Relaxed structures: R-3c ScBO3(10-14) on P41212 TeO2(100)

1 cell of ScBO3(10-14) on 1 of TeO2(100), with [1-210] along [010]; the film is strained by +1.5% and +0.2% in the plane and −0.4% along its normal. The learned potential PET-MAD placed the film on the substrate, for up to three pairs of terminations. DFT then relaxed up to 6 Å on each side of the interface, with the rest of the substrate held and the rest of the film rigid, and the same atoms of each slab alone.

The interface (14 B, 74 O, 14 Sc and 16 Te atoms), relaxed in r2SCAN+rVV10:
118
Lattice="4.7759 0 0 0 7.6001 0 0 0 51.2" pbc="T T F"
Te 4.676 7.51 6.505
O 3.181 6.397 6.68
O 4.06 1.507 7.242
O 1.652 4.142 7.476
O 0.884 6.99 8.064
Te 2.242 5.553 8.461
Te 2.477 2.028 8.714
O 3.623 3.411 9.298
O 3.119 0.584 9.804
O 0.723 5.252 9.897
O 1.242 2.409 10.359
Te 0.116 3.823 10.964
Te 4.643 0.014 11.125
O 3.517 6.19 11.674
O 1.731 4.289 12.225
O 4.119 1.411 12.302
O 1.155 7.111 12.801
Te 2.279 5.7 13.348
Te 2.497 1.9 13.566
O 3.62 3.311 14.114
O 0.656 5.211 14.613
O 3.044 0.489 14.69
O 1.233 2.389 15.189
Te 0.109 3.8 15.736
Te 4.667 0 15.954
O 3.543 6.189 16.502
O 1.731 4.289 17.001
O 4.119 1.411 17.078
O 1.155 7.111 17.577
Te 2.279 5.7 18.124
Te 2.497 1.9 18.342
O 3.62 3.311 18.89
O 0.656 5.211 19.389
O 3.044 0.489 19.466
O 1.19 2.319 19.965
Te 0.158 3.796 20.541
Te 4.638 7.578 20.713
O 3.664 6.068 21.222
O 1.9 4.245 21.606
O 3.936 1.145 22.057
O 1.449 7.31 22.154
Te 2.212 5.697 22.793
Te 2.722 1.659 23.52
O 0.394 5.354 23.459
O 4.278 2.801 23.823
O 2.923 0.433 24.867
Te 4.682 4.287 24.995
O 1.686 3.819 25.314
O 4.016 2.82 26.585
O 0.688 6.574 26.565
Sc 2.332 7.594 27.118
O 1.33 1.857 27.258
B 4.732 1.869 27.284
O 3.344 5.703 27.285
Sc 2.312 3.773 27.378
B 4.732 5.754 27.358
O 4.027 0.963 28.041
O 0.612 4.779 28.111
O 1.679 7.294 29.192
O 3.028 3.489 29.3
Sc 4.743 0.672 30.018
B 2.354 6.415 30.011
O 3.737 6.393 30.039
O 0.956 2.585 30.05
B 2.335 2.578 30.073
Sc 4.74 4.502 30.081
O 1.653 5.543 30.833
O 3.03 1.683 30.852
O 0.635 0.41 32.021
O 4.024 4.211 32.023
Sc 2.328 1.431 32.827
O 1.324 3.331 32.828
B 4.719 3.331 32.828
Sc 2.329 5.231 32.827
O 3.332 7.132 32.826
B 4.713 7.131 32.827
O 4.025 2.448 33.631
O 0.63 6.249 33.631
O 1.636 1.137 34.811
O 3.023 4.936 34.809
B 2.331 0.257 35.616
O 3.712 0.257 35.616
Sc 4.717 2.157 35.615
O 0.944 4.058 35.614
B 2.325 4.057 35.615
Sc 4.716 5.957 35.615
O 3.018 3.175 36.419
O 1.637 6.974 36.419
O 0.635 1.862 37.597
O 4.024 5.663 37.599
O 3.332 0.984 38.402
B 4.713 0.983 38.403
Sc 2.328 2.883 38.403
O 1.324 4.783 38.404
B 4.719 4.783 38.404
Sc 2.329 6.683 38.403
O 0.63 0.101 39.207
O 4.025 3.9 39.207
O 1.647 2.607 40.379
O 3.01 6.407 40.379
B 2.346 1.722 41.162
O 3.719 1.725 41.185
Sc 4.745 3.606 41.2
O 0.936 5.526 41.186
B 2.309 5.522 41.161
Sc 4.686 7.406 41.201
O 1.648 0.816 41.941
O 3.006 4.617 41.941
O 0.606 3.36 43.174
O 4.05 7.16 43.175
Sc 2.24 0.556 43.869
Sc 2.414 4.355 43.87
B 4.748 2.42 44.011
B 4.684 6.22 44.01
O 3.354 2.418 44.07
O 1.301 6.219 44.073
O 0.736 1.541 44.695
O 3.92 5.339 44.691

The strained slab of R-3c ScBO3(10-14) alone (14 B, 42 O and 14 Sc atoms), relaxed in r2SCAN+rVV10:
70
Lattice="4.7759 0 0 0 7.6001 0 0 0 32" pbc="T T F"
O 3.924 2.792 6.929
O 0.734 6.591 6.929
O 1.306 1.905 7.548
O 3.352 5.705 7.548
B 4.687 1.908 7.608
B 4.747 5.708 7.608
Sc 2.411 3.77 7.738
Sc 2.247 7.57 7.738
O 4.056 0.964 8.441
O 0.602 4.765 8.442
O 3.007 3.511 9.67
O 1.651 7.311 9.67
Sc 4.69 0.717 10.413
O 0.937 2.599 10.428
Sc 4.743 4.517 10.413
O 3.72 6.399 10.428
B 2.311 2.606 10.453
B 2.347 6.406 10.453
O 3.012 1.719 11.236
O 1.646 5.518 11.236
O 0.635 0.42 12.406
O 4.024 4.22 12.408
Sc 2.328 1.44 13.212
O 1.325 3.34 13.213
B 4.719 3.34 13.213
Sc 2.329 5.24 13.212
O 3.332 7.141 13.211
B 4.713 7.141 13.212
O 4.025 2.457 14.016
O 0.63 6.258 14.016
O 1.636 1.146 15.196
O 3.023 4.946 15.194
B 2.332 0.266 16.001
O 3.712 0.266 16.001
Sc 4.717 2.166 16
O 0.944 4.067 15.999
B 2.325 4.067 16
Sc 4.716 5.966 16
O 3.018 3.184 16.804
O 1.637 6.983 16.804
O 0.635 1.872 17.982
O 4.024 5.672 17.984
O 3.332 0.993 18.787
B 4.713 0.993 18.788
Sc 2.328 2.892 18.788
O 1.325 4.792 18.789
B 4.719 4.792 18.789
Sc 2.329 6.692 18.788
O 0.63 0.11 19.592
O 4.025 3.909 19.592
O 1.647 2.616 20.764
O 3.01 6.416 20.763
B 2.346 1.731 21.546
B 2.309 5.531 21.546
O 3.719 1.734 21.57
Sc 4.745 3.615 21.585
O 0.936 5.535 21.571
Sc 4.686 7.415 21.585
O 1.649 0.825 22.325
O 3.007 4.626 22.326
O 0.606 3.369 23.559
O 4.051 7.17 23.56
Sc 2.24 0.565 24.254
Sc 2.415 4.364 24.255
B 4.749 2.429 24.396
B 4.684 6.23 24.395
O 3.354 2.427 24.455
O 1.301 6.228 24.458
O 0.737 1.551 25.08
O 3.92 5.349 25.076
